Relaxed structures: amorphous SiO2/HfO2 with an oxide layer of 75% Sc and 25% Cs

Each slab has the added oxide between SiO2 below and HfO2 above. Learned potentials melted, quenched and relaxed it. DFT then relaxed only its middle, for up to 12 steps.

A slab (Cs2Hf24O106Sc6Si24), relaxed in r2SCAN:
162
Lattice="10.5 0 0 0 10.5 0 0 0 29" pbc="T T F"
O 5.676 0.878 5.272
O 5.989 3.707 5.405
O 4.788 8.552 5.488
O 7.83 5.786 5.68
O 5.156 6.067 6.035
O -0.001 6.681 6.127
Si 5.198 10.013 6.092
Si 5.959 2.256 6.155
Si 6.423 5.077 6.181
O 2.629 6.923 6.167
Si 4.192 7.309 6.394
O 2.158 2.069 6.549
O 1.403 4.589 6.544
Si 8.938 6.659 6.535
O 8.448 8.192 6.528
O 8.978 0.225 6.763
O 7.445 2.252 6.778
O 3.774 10.405 6.761
Si 1.363 6.176 6.867
O 10.113 2.678 7.071
O 6.44 9.789 7.113
Si 1.163 3.161 7.231
Si 3.377 1.341 7.345
O 4.737 2.256 7.255
Si 8.029 9.513 7.321
Si 8.837 1.728 7.375
O 6.666 4.734 7.775
O 8.926 6.031 8.045
O 4.245 7.67 7.992
O 1.363 6.406 8.495
Cs 0.797 9.31 8.495
O 6.693 7.176 8.616
Si 7.486 5.762 8.729
O 2.813 1.052 8.842
O 1.645 3.34 8.786
O 8.263 9.516 8.931
O 8.643 1.626 8.983
Si 5.213 7.354 9.233
Si 1.876 2.049 9.757
O 0.504 1.262 9.98
Si 0.908 6.147 10.069
O 4.644 6.119 10.169
O 5.42 8.653 10.158
O 7.808 5.54 10.274
Si 9.407 1.399 10.415
O 10.108 7.061 10.448
O 0.438 4.659 10.455
Sc 7.298 9.41 10.62
O 2.198 6.565 10.964
O 8.982 0.111 11.19
O 2.497 2.337 11.187
O 9.243 2.82 11.202
Si 8.724 6.543 11.243
Si 3.664 6.037 11.479
Si 10.073 4.087 11.715
O 7.943 7.823 11.772
O 3.58 4.521 12.032
O 6.611 0.22 12.054
O 4.778 2.155 12.273
O 9.198 5.372 12.288
Si 3.389 2.967 12.38
O 4.074 6.933 12.766
Si 6.12 1.512 12.884
O 0.506 3.755 12.965
O 7.104 2.753 13.277
Cs 2.897 9.779 13.37
O 2.759 2.638 13.833
Sc 7.341 9.561 13.823
O 5.947 8.277 14.032
O 9.429 9.229 14.117
Si 4.902 7.06 14.186
O 5.945 0.701 14.268
O 0.14 6.659 14.343
Sc 10.441 4.738 14.513
O 5.709 5.703 14.547
O 9.147 1.747 14.602
Si 7.97 2.831 14.661
O 8.485 4.385 14.908
Si 9.867 7.897 14.97
Si 2.163 2.379 15.334
O 3.899 7.422 15.438
O 1.329 1.009 15.486
Sc 9.933 0.25 15.573
O 8.458 7.38 15.704
Sc 7.093 5.767 15.825
O 1.085 3.567 15.854
O 7.642 9.986 15.944
O 7.105 2.607 16.024
O 0.433 8.63 15.995
O 4.3 10.136 16.071
Sc 5.945 0.688 16.214
O 3.484 2.5 16.302
Hf 4.33 8.511 17.064
O 6.26 7.198 17.177
Hf 7.772 8.587 17.506
O 6.093 4.597 17.597
O 9.439 2.174 17.672
O 9.39 4.698 17.72
O 9.631 10.07 17.655
Hf 4.283 3.306 17.929
Hf 0.574 3.456 17.946
O 2.497 4.407 17.921
O 2.562 9.291 17.934
O 5.993 9.649 17.88
O 5.917 1.93 17.997
O 9.438 7.528 18.043
Hf 0.627 8.626 18
Hf 7.701 3.163 18.061
O 4.127 6.977 18.781
O 0.976 1.734 18.998
O 3.719 1.906 19.15
Hf 5.967 5.999 19.136
O 1.041 6.963 19.091
Hf 2.571 0.344 19.336
Hf 9.556 0.761 19.265
Hf 9.372 5.978 19.307
Hf 6.119 0.452 19.398
Hf 2.602 5.783 19.352
O 7.577 7.063 19.444
O 7.806 1.819 19.572
O 0.637 4.506 19.747
O 7.729 4.534 19.71
O 4.386 4.553 19.746
O 7.851 9.816 19.664
O 0.684 9.798 19.771
O 4.331 9.91 19.869
O 2.517 0.455 21.422
O 6.017 0.459 21.423
O 9.51 0.46 21.424
O 2.518 5.705 21.421
O 6.016 5.708 21.421
O 9.509 5.709 21.422
O 2.522 3.179 21.614
O 6.022 3.182 21.619
O 9.521 3.184 21.619
O 2.523 8.43 21.615
O 6.023 8.432 21.619
O 9.521 8.434 21.619
Hf 0.772 4.296 21.906
Hf 4.272 4.297 21.906
Hf 7.77 4.299 21.909
Hf 0.772 9.546 21.906
Hf 4.273 9.546 21.907
Hf 7.771 9.549 21.91
Hf 2.522 1.71 23.006
Hf 6.022 1.711 23.009
Hf 9.521 1.713 23.008
Hf 2.522 6.959 23.004
Hf 6.022 6.96 23.008
Hf 9.521 6.962 23.007
O 0.768 0.417 23.376
O 4.272 0.417 23.378
O 7.767 0.42 23.383
O 0.774 2.858 23.432
O 4.27 2.858 23.433
O 7.773 2.861 23.434
O 0.768 5.667 23.374
O 4.271 5.666 23.377
O 7.767 5.669 23.381
O 0.774 8.107 23.432
O 4.271 8.108 23.433
O 7.773 8.111 23.435

A slab (Cs2Hf24O106Sc6Si24), relaxed in r2SCAN:
162
Lattice="10.5 0 0 0 10.5 0 0 0 29" pbc="T T F"
O 1.223 1.496 5.239
O 0.797 4.043 5.232
O 8.543 4.627 5.208
O 10.306 6.548 5.23
O 3.434 2.932 5.523
O 5.775 4.204 5.469
O 0.224 9.252 5.568
Si 10.056 5 5.712
Si 1.808 2.898 5.848
Si 1.114 0.074 6.02
Si 7.151 4.893 6.032
O 6.842 6.506 6.064
O 2.092 7.518 6.06
Si 0.482 7.724 6.112
O 2.669 10.062 6.074
Si 4.738 3.371 6.426
O 4.549 8.046 6.37
Si 3.081 8.616 6.708
Si 5.918 7.465 7.001
O 5.706 2.26 7.196
O 10.038 4.964 7.344
O 0.391 0.531 7.389
O 1.788 3.089 7.486
O 7.397 4.171 7.479
O 6.677 8.809 7.483
O 8.363 1.619 7.574
O 4.088 4.281 7.622
O 0.072 7.45 7.688
Si 7.131 2.637 7.963
Si 9.507 0.617 8.196
O 1.87 5.605 8.347
O 5.611 6.534 8.293
O 2.691 8.867 8.273
O 8.942 9.605 8.301
Si 2.647 4.184 8.358
Si 0.286 5.98 8.368
Si 7.537 9.067 8.829
O 4.466 0.453 9.306
O 8.114 5.948 9.395
O 6.565 2.409 9.483
Si 3.206 9.902 9.467
O 6.994 10.426 9.54
Si 6.588 6.469 9.606
O 9.642 0.995 9.755
O 2.966 3.866 9.92
O 10.486 5.618 9.908
O 7.013 8.012 9.94
O 1.968 0.338 9.96
Si 5.878 0.976 9.964
O 3.633 8.84 10.613
Si 9.14 6.045 10.692
O 0.858 2.609 10.845
O 6.011 5.633 10.873
Si 9.223 0.828 11.29
Si 2.128 3.503 11.251
Si 1.64 1.097 11.401
O 9.524 7.406 11.431
O 5.841 1.09 11.599
O 8.465 4.982 11.74
O 8.346 2.07 11.784
O 8.624 9.953 11.934
O 2.801 2.173 12.035
O 0.156 0.68 12.084
Si 3.077 8.82 12.128
O 1.829 4.803 12.208
Si 6.867 4.978 12.152
O 1.932 7.566 12.233
Sc 0.019 8.916 12.21
O 2.127 10.117 12.346
Si 6.89 1.952 12.514
O 6.367 3.476 12.54
Si 1.996 6.152 13.126
O 4.207 8.666 13.182
O 6.636 5.861 13.431
O 3.426 6.057 13.878
Sc 5.256 7.155 13.898
O 7.195 1.265 13.975
Sc 8.091 9.716 14.033
Cs 10.035 3.57 14.094
O 10.023 8.947 14.062
O 0.899 6.336 14.318
O 6.633 8.543 14.338
Cs 3.322 1.486 14.871
Sc 0.022 7.737 15.566
Sc 2.964 6.327 15.882
O 4.845 7.278 15.873
O 5.595 0.115 16.032
Sc 6.819 1.743 16.088
O 8.307 9.143 16.074
O 5.5 3.248 16.25
O 2.124 4.466 16.184
O 1.87 8.082 16.313
Hf 6.147 8.82 16.324
O 8.451 2.966 16.455
O 9.938 7.5 17.482
O 3.13 0.395 17.645
O 7.57 0.492 17.725
Hf 5.344 4.314 17.833
O 7.13 5.449 17.8
O 3.609 5.654 17.81
O 10.488 4.868 18.041
Hf 2.108 9.235 17.999
O 0.13 10.19 17.968
Hf 8.62 3.97 18.091
Hf 1.974 4.156 18.094
Hf 8.769 9.208 18.096
O 6.852 8.258 18.205
O 3.883 8.411 18.552
O 3.843 3.196 18.699
O 1.439 2.36 18.78
O 6.659 3.108 18.788
Hf 3.478 1.315 19.316
O 9.082 2.452 19.319
Hf 10.436 6.561 19.309
Hf 0.076 1.092 19.446
Hf 7.179 6.683 19.433
O 1.561 7.779 19.353
Hf 7.182 1.32 19.452
Hf 3.445 6.783 19.491
O 8.887 7.849 19.704
O 5.306 0.538 19.837
O 5.318 5.757 19.844
O 1.848 5.333 19.862
O 8.721 5.324 19.913
O 8.785 10.48 19.936
O 1.885 0.053 19.952
O 0.054 1.318 21.571
O 3.56 1.315 21.566
O 7.065 1.315 21.566
O 0.063 6.571 21.58
O 3.57 6.57 21.572
O 7.064 6.568 21.575
O 0.061 4.044 21.769
O 3.564 4.042 21.757
O 7.063 4.04 21.766
O 0.059 9.29 21.772
O 3.56 9.29 21.765
O 7.063 9.287 21.767
Hf 5.312 10.403 22.049
Hf 1.814 5.16 22.056
Hf 5.314 5.159 22.054
Hf 8.811 5.16 22.062
Hf 1.81 10.407 22.055
Hf 8.81 10.407 22.055
Hf 3.562 2.572 23.148
Hf 0.06 2.572 23.156
Hf 7.061 2.567 23.152
Hf 0.061 7.823 23.165
Hf 3.563 7.821 23.159
Hf 7.061 7.82 23.162
O 1.81 1.28 23.523
O 5.312 1.276 23.518
O 8.807 1.277 23.529
O 1.82 6.528 23.53
O 5.313 6.526 23.531
O 8.811 6.527 23.537
O 1.815 3.72 23.578
O 5.309 3.718 23.578
O 8.809 3.719 23.586
O 1.811 8.972 23.586
O 5.311 8.969 23.582
O 8.809 8.971 23.59

A slab (Cs2Hf24O106Sc6Si24), relaxed in r2SCAN:
162
Lattice="10.5 0 0 0 10.5 0 0 0 29" pbc="T T F"
O 4.267 8.167 5.229
O 5.078 5.465 5.283
O 4.216 2.88 5.358
O 3.462 0.288 5.472
O 9.48 2.924 5.67
O 6.843 3.628 5.722
O 1.594 2.156 5.752
Si 5.203 6.975 5.908
O 1.657 8.867 5.868
Si 3.172 1.799 6.029
Si 5.261 3.991 5.983
O 6.788 7.422 6.011
Si 3.259 9.254 5.98
O 10.28 0.239 6.105
O 8.656 5.58 6.192
O 9.494 8.159 6.241
Si 0.085 1.847 6.301
Si 8.335 3.964 6.296
Si 0.212 9.227 6.592
Si 8.275 7.118 6.673
O 4.516 6.729 7.348
O 3.715 9.208 7.55
O 3.427 1.845 7.64
O 4.916 3.97 7.595
O 0.013 2.103 7.902
O 8.313 3.641 7.877
O 0.502 9.185 8.21
O 8.092 7.309 8.293
Si 3.869 7.798 8.348
Si 4.4 2.756 8.568
Si 9.313 2.744 8.77
O 2.362 7.375 8.776
O 5.733 1.923 8.963
Si 1.072 8.174 9.325
O 8.342 1.587 9.449
O 10.377 7.123 9.661
Si 8.769 7.318 9.733
O 4.778 7.702 9.665
O 10.12 3.669 9.849
O 3.657 3.249 9.923
Si 6.844 1.667 10.122
O 8.076 6.097 10.527
O 8.425 8.694 10.557
O 1.484 9.042 10.614
O 6.236 0.367 10.918
O 7.042 2.837 11.239
Si 0.334 3.713 11.307
Si 4.571 7.533 11.258
O 1.557 2.639 11.43
Si 3.214 2.727 11.428
O 3.835 1.219 11.552
O 3.331 6.583 11.7
O 4.355 9.07 11.711
Si 4.922 0.081 11.844
O 1.017 5.127 11.757
O 5.928 6.942 11.892
Si 7.41 6.326 11.986
Si 8.652 8.873 12.167
Si 1.157 9.071 12.207
O 9.561 3.346 12.287
O 10.1 9.51 12.413
Si 7.905 3.382 12.504
O 3.753 3.65 12.624
Si 1.994 6.172 12.559
O 7.494 4.926 12.716
O 1.151 7.533 12.734
O 8.388 7.379 12.777
O 7.676 9.896 12.924
O 2.077 10.064 13.017
O 5.255 0.019 13.479
O 7.612 2.649 13.88
O 2.292 5.693 14.097
Cs 10.428 1.334 14.248
Si 6.631 9.893 14.162
Hf 3.834 4.262 14.59
O 5.551 5.255 14.642
Sc 3.225 9.557 14.592
O 2.325 2.821 15.037
Cs 9.409 5.274 15.01
O 3.951 7.794 15.011
O 6.64 8.515 14.979
O 7.064 0.418 15.339
O 1.546 8.83 15.493
Sc 6.639 2.407 15.611
Sc 5.516 6.819 15.809
O 4.749 2.876 15.885
Hf 2.258 6.96 16.041
O 3.848 0.136 16.115
O 3.726 5.543 16.497
O 9.092 8.361 16.488
Hf 3.02 1.983 16.628
Hf 7.552 9.527 16.917
Sc 0.24 9.555 16.885
O 7.649 3.232 17.044
O 0.583 6.535 16.992
O 9.243 0.453 17.06
O 7.654 6.049 17.291
O 1.533 0.671 17.396
O 5.755 8.425 17.4
O 2.158 3.661 17.776
O 2.897 7.917 17.765
O 6.899 0.762 18.017
Sc 4.07 9.583 17.95
Hf 9.288 6.972 18.196
Hf 8.871 2.09 18.257
O 9.464 4.124 18.477
Sc 3.901 4.702 18.504
O 3.895 1.085 18.557
Hf 7.138 4.604 18.712
O 0.123 8.675 18.654
O 5.401 3.323 18.839
O 5.486 5.954 18.826
O 7.983 8.633 18.825
O 0.123 2.089 19.32
Hf 0.864 4.158 19.32
Hf 6.285 7.769 19.341
Hf 1.855 0.986 19.378
Hf 1.641 7.616 19.352
Hf 5.76 1.312 19.474
O 0.171 6.159 19.53
O 5.368 9.622 19.617
O 2.689 5.817 19.747
O 7.669 2.513 19.809
O 7.912 6.195 19.823
O 2.53 9.551 19.815
O 2.574 2.734 19.978
O 1.386 0.823 21.469
O 6.636 0.82 21.47
O 1.386 4.321 21.471
O 6.633 4.322 21.471
O 1.386 7.822 21.469
O 6.636 7.818 21.469
O 3.913 0.823 21.67
O 9.166 0.819 21.669
O 3.914 4.325 21.669
O 9.164 4.317 21.67
O 3.915 7.823 21.668
O 9.164 7.82 21.667
Hf 2.803 2.573 21.954
Hf 8.053 2.568 21.955
Hf 2.802 6.074 21.954
Hf 8.053 6.069 21.954
Hf 2.803 9.572 21.954
Hf 8.054 9.571 21.954
Hf 0.142 0.818 23.057
Hf 5.389 0.821 23.057
Hf 0.14 4.317 23.057
Hf 5.388 4.322 23.058
Hf 0.139 7.818 23.056
Hf 5.391 7.821 23.056
O 1.437 2.57 23.427
O 6.684 2.57 23.426
O 1.437 6.072 23.428
O 6.688 6.073 23.429
O 1.437 9.57 23.427
O 6.686 9.573 23.426
O 4.243 2.574 23.482
O 9.496 2.567 23.482
O 4.246 6.075 23.481
O 9.497 6.069 23.479
O 4.245 9.571 23.481
O 9.496 9.569 23.481

A slab (Cs2Hf24O106Sc6Si24), relaxed in r2SCAN:
162
Lattice="10.5 0 0 0 10.5 0 0 0 29" pbc="T T F"
O 6.141 0.869 5.147
O 5.346 5.989 5.325
O 4.824 8.987 5.268
O 8.602 1.873 5.434
O 6.362 3.542 5.373
O 3.577 0.885 5.767
Si 7.016 2.098 5.774
Si 4.957 0.007 5.875
O 0.947 1.643 5.908
O 10.083 3.88 5.897
Si 5.143 7.518 5.935
O 1.465 5.712 6.001
O 9.335 6.486 5.958
Si 9.977 2.309 6.242
Si 5.979 4.816 6.303
O 6.708 7.78 6.415
Si 10.425 5.354 6.453
Si 2.174 0.802 6.588
O 1.809 9.721 6.559
Si 7.979 6.825 6.833
O 3.753 7.246 6.798
O 7.331 5.355 7.022
Si 2.366 6.455 7.152
O 6.782 2.084 7.386
O 5.356 10.391 7.472
O 5.014 4.557 7.584
O 1.222 7.476 7.697
O 9.706 1.882 7.789
Si 1.21 9.049 7.907
O 10.347 5.186 8.068
Si 6.513 0.741 8.243
O 2.41 1.189 8.184
O 8.545 7.534 8.153
O 10.334 9.829 8.182
O 2.702 5.34 8.279
O 7.905 10.429 8.262
Si 9.359 0.531 8.623
Si 4.13 4.897 8.9
Si 9.65 6.493 8.97
O 2.217 9.371 9.184
O 3.651 3.433 9.517
Si 2.514 0.432 9.607
O 6.238 1.127 9.77
O 10.48 7.65 9.838
O 9.447 0.661 10.228
O 4.753 5.372 10.336
O 3.897 0.529 10.393
O 9 5.958 10.424
O 1.446 1.011 10.652
Si 4.092 3.874 11.015
Si 5.241 1.175 11.05
Si 9.651 7.294 11.217
Si 0.061 0.714 11.421
O 5.197 2.782 11.486
O 8.409 8.195 11.786
Cs 3.635 7.959 11.897
O 3.029 4.207 12.105
O 0.258 9.797 12.27
O 5.602 0.374 12.358
O 0.244 7.192 12.408
O 10.135 1.836 12.458
Cs 7.148 4.966 12.826
Si 8.083 8.849 13.282
Si 0.33 8.552 13.369
O 7.908 10.437 13.452
O 6.772 8.044 13.79
Sc 3.02 3.692 14.026
Sc 9.164 1.384 14.059
O 4.018 1.867 14.224
O 9.412 8.528 14.178
Sc 6.034 0.926 14.263
O 1.558 8.587 14.338
O 4.403 5.16 14.4
O 7.503 2.393 14.519
O 1.117 3.576 14.453
O 4.321 8.7 14.628
Si 5.824 8.388 15.107
O 6.389 9.734 15.786
Si 3.809 1.681 15.858
Si 4.576 5.792 15.859
Sc 2.831 8.728 15.889
O 9.744 1.739 15.956
O 5.746 6.997 15.955
O 2.863 0.383 16.23
O 5.415 1.528 16.204
O 2.926 2.991 16.278
Hf 0.734 3.134 16.276
O 3.114 6.423 16.339
Sc 8.064 3.044 16.408
O 9.574 4.383 16.379
O 5.225 4.737 16.912
Sc 6.257 0.204 17.741
O 3.609 8.998 17.775
O 1.003 4.403 17.945
O 7.875 1.718 17.968
O 0.78 9.679 18.032
O 8.083 9.675 17.974
O 0.908 1.77 18.08
O 7.785 4.301 18.069
O 7.94 6.836 18.103
O 0.774 6.902 18.056
Hf 9.612 5.538 18.26
Hf 2.526 5.813 18.293
Hf 2.554 0.259 18.421
Hf 9.627 0.336 18.444
O 4.368 1.206 18.401
Hf 6.234 5.667 18.449
O 4.411 6.557 18.55
O 5.978 9.335 19.283
O 2.9 4.105 19.448
Hf 7.859 8.302 19.549
Hf 1 3.081 19.634
Hf 0.792 8.267 19.634
Hf 4.304 8.261 19.605
Hf 4.434 2.722 19.706
Hf 7.806 2.941 19.66
O 5.943 4.116 19.698
O 9.686 4.142 19.715
O 9.605 9.456 19.942
O 9.581 1.642 20.045
O 9.623 6.888 20.047
O 2.567 9.445 19.979
O 2.534 1.655 20.12
O 6.231 1.654 20.148
O 2.443 6.877 20.053
O 6.261 6.942 20.133
O 0.866 2.806 21.76
O 4.36 2.808 21.758
O 7.868 2.805 21.757
O 0.865 8.055 21.755
O 4.36 8.058 21.755
O 7.868 8.056 21.752
O 0.869 0.279 21.949
O 4.368 0.283 21.949
O 4.368 5.532 21.95
O 7.87 5.529 21.944
O 7.869 0.281 21.95
O 0.871 5.528 21.951
Hf 2.618 1.4 22.242
Hf 6.119 1.398 22.241
Hf 9.62 1.397 22.242
Hf 2.618 6.649 22.241
Hf 6.12 6.647 22.236
Hf 9.621 6.646 22.237
Hf 0.869 4.062 23.344
Hf 4.368 4.065 23.341
Hf 7.87 4.064 23.337
Hf 0.868 9.311 23.339
Hf 4.367 9.314 23.339
Hf 7.869 9.31 23.337
O 2.617 2.772 23.714
O 6.117 2.773 23.709
O 9.619 2.77 23.712
O 2.616 8.022 23.71
O 6.118 8.021 23.704
O 9.618 8.019 23.707
O 2.621 5.215 23.771
O 6.121 5.213 23.764
O 9.618 5.213 23.766
O 2.619 10.464 23.768
O 6.118 10.462 23.767
O 9.619 10.46 23.769

A slab (Cs2Hf24O106Sc6Si24), relaxed in r2SCAN:
162
Lattice="10.5 0 0 0 10.5 0 0 0 29" pbc="T T F"
O 1.266 4.502 5.148
O 9.204 5.132 5.325
O 0.423 7.21 5.256
O 2.024 1.841 5.473
O 6.231 4.824 5.513
O 1.295 9.807 5.541
O 7.524 7.031 5.581
Si 0.225 5.643 5.712
O 9.134 9.117 5.696
O 6.347 9.361 5.662
O 3.734 3.728 5.857
Si 7.704 5.474 5.919
Si 2.143 3.384 5.977
Si 0.193 8.676 5.981
Si 7.675 8.526 6.143
O 3.873 10.435 6.065
Si 2.305 0.413 6.207
Si 4.957 4.532 6.541
Si 5.14 9.681 6.738
O 4.251 5.845 7.18
O 0.579 5.734 7.306
O 1.551 3.405 7.519
O 7.866 5.01 7.468
O 4.654 8.32 7.477
O 0.396 8.59 7.573
O 2.048 0.667 7.79
O 5.615 3.677 7.758
O 7.579 8.41 7.768
O 5.914 10.472 7.94
O 7.849 2.363 8.207
Si 7.139 3.821 8.287
Si 4.088 7.032 8.267
Si 1.022 4.642 8.431
O 2.556 7.418 8.617
Si 7.001 9.549 8.763
Si 1.189 8.236 8.921
O 10.331 1.366 9.042
Si 1.293 0.68 9.222
Si 8.731 1.503 9.299
O 10.148 4.618 9.315
O 8.195 10.491 9.276
O 2.158 4.832 9.582
O 4.726 6.527 9.661
O 1.326 9.633 9.736
O 0.308 7.226 9.796
O 7.102 4.225 9.86
O 6.336 8.828 10.015
Si 10.023 5.922 10.341
O 2.083 1.5 10.388
O 8.563 6.322 10.708
O 8.453 2.174 10.753
Si 7.293 3.258 11.14
Si 1.96 4.975 11.198
O 5.856 2.52 11.308
Si 4.437 6.623 11.269
Si 5.87 8.967 11.548
O 0.452 5.394 11.602
O 4.416 8.226 11.636
O 2.949 6.131 11.71
O 5.74 0.001 11.928
Si 2.332 1.983 11.905
O 2.335 3.601 11.964
O 5.503 5.824 12.132
Sc 7.491 6.17 12.274
Si 5.367 1.466 12.413
O 3.751 1.526 12.529
O 7.664 4.006 12.533
O 6.889 8.211 12.512
O 1.263 1.392 12.96
O 6.084 1.785 13.83
O 9.328 1.814 13.836
O 8.516 6.809 13.83
Cs 2.542 8.986 14.018
Si 0.339 1.581 14.294
Sc 7.862 2.873 14.351
Sc 7.003 8.269 14.589
Cs 3.788 4.125 14.756
O 5.324 9.214 14.896
O 0.876 2.918 15.145
O 7.89 9.895 15.246
O 0.489 0.338 15.294
O 9.044 4.264 15.358
Sc 5.944 0.437 15.507
Sc 9.255 6.364 15.501
Si 0.002 3.973 16.023
O 4.256 1.442 16.081
O 0.688 5.433 16.086
O 7.35 2.051 16.219
O 7.481 7.005 16.187
O 0.061 7.945 16.156
Sc 9.556 9.77 16.2
O 10.297 3.401 17.549
Hf 0.861 6.967 17.703
O 5.92 0.255 17.834
O 2.619 8.139 17.832
O 8.666 8.797 17.79
O 2.212 0.337 18.009
O 9.436 0.737 17.991
Hf 4.049 1.405 17.961
O 2.526 5.652 17.983
O 9.39 6.048 17.996
O 5.712 8.151 18.038
Hf 7.426 1.65 18.112
O 5.841 5.64 18.051
Hf 7.525 7.107 18.184
O 2.617 2.83 18.381
Hf 0.752 1.726 18.476
Hf 4.16 6.917 18.478
O 5.509 2.698 18.646
O 7.909 3.298 19.158
O 0.482 8.428 19.216
Hf 9.496 4.537 19.402
Hf 2.253 4.411 19.542
Hf 6.09 4.371 19.518
Hf 2.31 9.43 19.464
Hf 5.85 9.506 19.539
Hf 9.245 9.616 19.49
O 4.115 0.319 19.886
O 7.558 0.449 19.93
O 0.543 3.151 19.892
O 0.696 5.718 19.891
O 7.562 8.373 19.905
O 0.605 0.374 20.017
O 4.143 5.356 19.98
O 7.696 5.662 19.96
O 4.051 8.239 19.959
O 2.374 4.479 21.631
O 5.878 4.471 21.635
O 9.374 4.474 21.632
O 2.369 9.725 21.631
O 5.875 9.721 21.637
O 9.366 9.725 21.635
O 2.374 1.749 21.833
O 5.875 1.746 21.84
O 9.372 1.75 21.835
O 2.372 7.001 21.817
O 5.871 6.995 21.825
O 9.37 6.999 21.821
Hf 0.621 0.635 22.121
Hf 4.122 0.635 22.127
Hf 7.623 0.632 22.128
Hf 0.621 5.884 22.11
Hf 4.12 5.882 22.115
Hf 7.622 5.88 22.115
Hf 2.375 3.221 23.217
Hf 5.876 3.217 23.222
Hf 9.376 3.22 23.219
Hf 2.371 8.465 23.211
Hf 5.872 8.463 23.215
Hf 9.37 8.463 23.214
O 0.625 2.069 23.648
O 0.623 4.51 23.583
O 4.122 4.508 23.587
O 7.626 4.508 23.59
O 0.622 7.314 23.637
O 4.119 7.313 23.641
O 7.621 7.311 23.642
O 0.617 9.754 23.586
O 4.117 9.753 23.589
O 7.62 9.752 23.595
O 4.124 2.069 23.654
O 7.626 2.067 23.656

A slab (Cs2Hf24O106Sc6Si24), relaxed in r2SCAN:
162
Lattice="10.5 0 0 0 10.5 0 0 0 29" pbc="T T F"
O 4.432 2.27 5.069
O 1.666 3.479 5.186
O 6.175 0.134 5.355
O 9.395 3.806 5.414
O 7.003 2.709 5.487
O 8.606 9.774 5.738
Si 5.783 1.675 5.797
Si 3.135 2.977 5.802
O 7.207 5.324 6.029
O 6.801 7.912 6.011
Si 0.353 3.848 6.138
Si 7.929 3.869 6.14
O 0.163 8.031 6.061
Si 7.053 9.508 6.181
O 0.58 0.2 6.295
O 3.737 4.37 6.367
O 2.503 6.864 6.514
Si 10.016 9.482 6.478
O 2.725 1.775 6.808
O 0.433 5.36 6.754
Si 6.63 6.561 6.916
Si 0.928 6.899 6.967
Si 3.577 5.791 7.113
O 5.041 6.431 7.205
Si 1.262 1.297 7.298
O 0.365 2.667 7.284
O 5.627 1.62 7.431
O 8.175 3.65 7.727
O 6.676 9.743 7.754
O 9.646 9.429 8.046
O 7.392 6.573 8.361
Si 6.426 0.661 8.489
O 2.892 5.455 8.545
O 0.65 7.372 8.523
O 1.536 0.612 8.726
O 7.923 1.244 8.751
Si 7.89 2.815 9.051
Si 10.336 8.601 9.258
O 6.405 3.068 9.643
O 5.551 0.272 9.793
O 0.989 4.223 9.797
Si 8.118 6.74 9.802
O 3.613 3.379 9.891
Si 2.569 4.65 9.907
O 9.135 2.961 10.031
O 9.067 8.014 10.034
O 9.094 5.488 10.201
Si 1.53 0.383 10.327
O 0.675 9.478 10.355
Si 10.03 4.212 10.475
Si 5.096 3.331 10.591
O 3.064 0.215 10.795
O 6.941 6.929 10.834
O 5.398 4.849 10.992
Si 4.628 0.463 11.114
O 0.886 1.559 11.27
O 2.69 5.4 11.341
O 4.982 2.007 11.571
Si 5.969 6.113 11.821
O 10.165 3.875 12.085
O 4.828 7.212 12.167
O 4.992 9.927 12.305
Si 0.713 2.599 12.554
O 2.019 3.453 12.923
Si 2.889 4.835 12.889
Cs 8.148 0.555 13.141
O 6.81 5.636 13.082
Si 5.077 8.491 13.149
O 4.331 4.321 13.289
Sc 8.708 4.898 13.614
O 0.19 1.872 13.845
O 6.532 8.491 13.818
O 2.347 6.016 13.93
O 9.393 6.788 13.94
O 7.618 3.316 14.094
O 3.805 8.37 14.189
Sc 5.728 4.537 14.702
Si 3.344 6.958 14.962
Cs 4.228 0.844 15.121
O 10.106 4.549 15.205
O 4.645 6.129 15.324
Hf 7.606 7.406 15.253
Sc 0.23 6.462 15.364
O 7.469 5.467 15.505
Sc 0.51 2.778 15.706
Sc 7.994 3.525 16.079
O 2.235 7.332 16.113
O 5.995 3.084 16.249
O 2.318 2.486 16.304
O 9.375 7.609 16.344
O 9.331 2.086 16.463
O 6.543 8.178 16.634
O 0.629 6.125 18.005
O 4.217 1.195 18.115
O 0.549 3.49 18.073
O 7.804 3.559 18.139
O 4.105 3.771 18.12
O 0.724 1 18.205
O 7.498 1.1 18.236
Hf 5.844 2.581 18.241
O 7.679 6.167 18.234
Hf 2.449 2.506 18.282
O 4.132 6.671 18.319
Hf 2.24 7.433 18.343
Hf 9.362 7.34 18.368
Sc 6.108 7.53 18.446
Hf 9.418 2.184 18.52
O 0.42 8.567 18.829
O 8.123 8.681 19.047
O 2.735 9.247 19.116
O 5.671 9.236 19.443
Hf 4.187 0.004 19.733
Hf 0.605 4.844 19.693
Hf 4.168 5.101 19.673
Hf 0.861 10.286 19.696
Hf 7.427 10.35 19.739
O 5.896 3.862 19.824
Hf 7.672 4.892 19.763
O 2.381 3.892 19.88
O 9.42 3.654 20.037
O 9.42 0.752 20.101
O 2.28 6.416 20.124
O 2.421 1.129 20.189
O 5.844 1.205 20.237
O 5.941 6.325 20.228
O 9.458 6.263 20.173
O 4.143 5.171 21.849
O 0.644 5.168 21.851
O 7.653 5.17 21.851
O 0.645 10.418 21.85
O 4.147 10.422 21.85
O 7.653 10.418 21.851
O 0.645 2.447 22.046
O 4.141 2.449 22.043
O 7.642 2.447 22.048
O 0.641 7.696 22.05
O 4.141 7.698 22.047
O 7.639 7.696 22.049
Hf 2.392 1.335 22.334
Hf 5.891 1.337 22.335
Hf 9.393 1.333 22.334
Hf 2.39 6.586 22.336
Hf 5.889 6.585 22.337
Hf 9.39 6.584 22.337
Hf 0.644 3.92 23.435
Hf 4.142 3.921 23.434
Hf 7.645 3.92 23.435
Hf 0.642 9.171 23.436
Hf 4.142 9.171 23.435
Hf 7.642 9.17 23.436
O 2.392 5.216 23.808
O 5.893 5.214 23.806
O 9.395 5.215 23.81
O 2.392 10.466 23.806
O 5.894 10.465 23.805
O 9.394 10.464 23.808
O 2.394 2.774 23.86
O 5.89 2.775 23.859
O 9.394 2.774 23.858
O 2.393 8.026 23.861
O 5.888 8.024 23.863
O 9.389 8.024 23.86
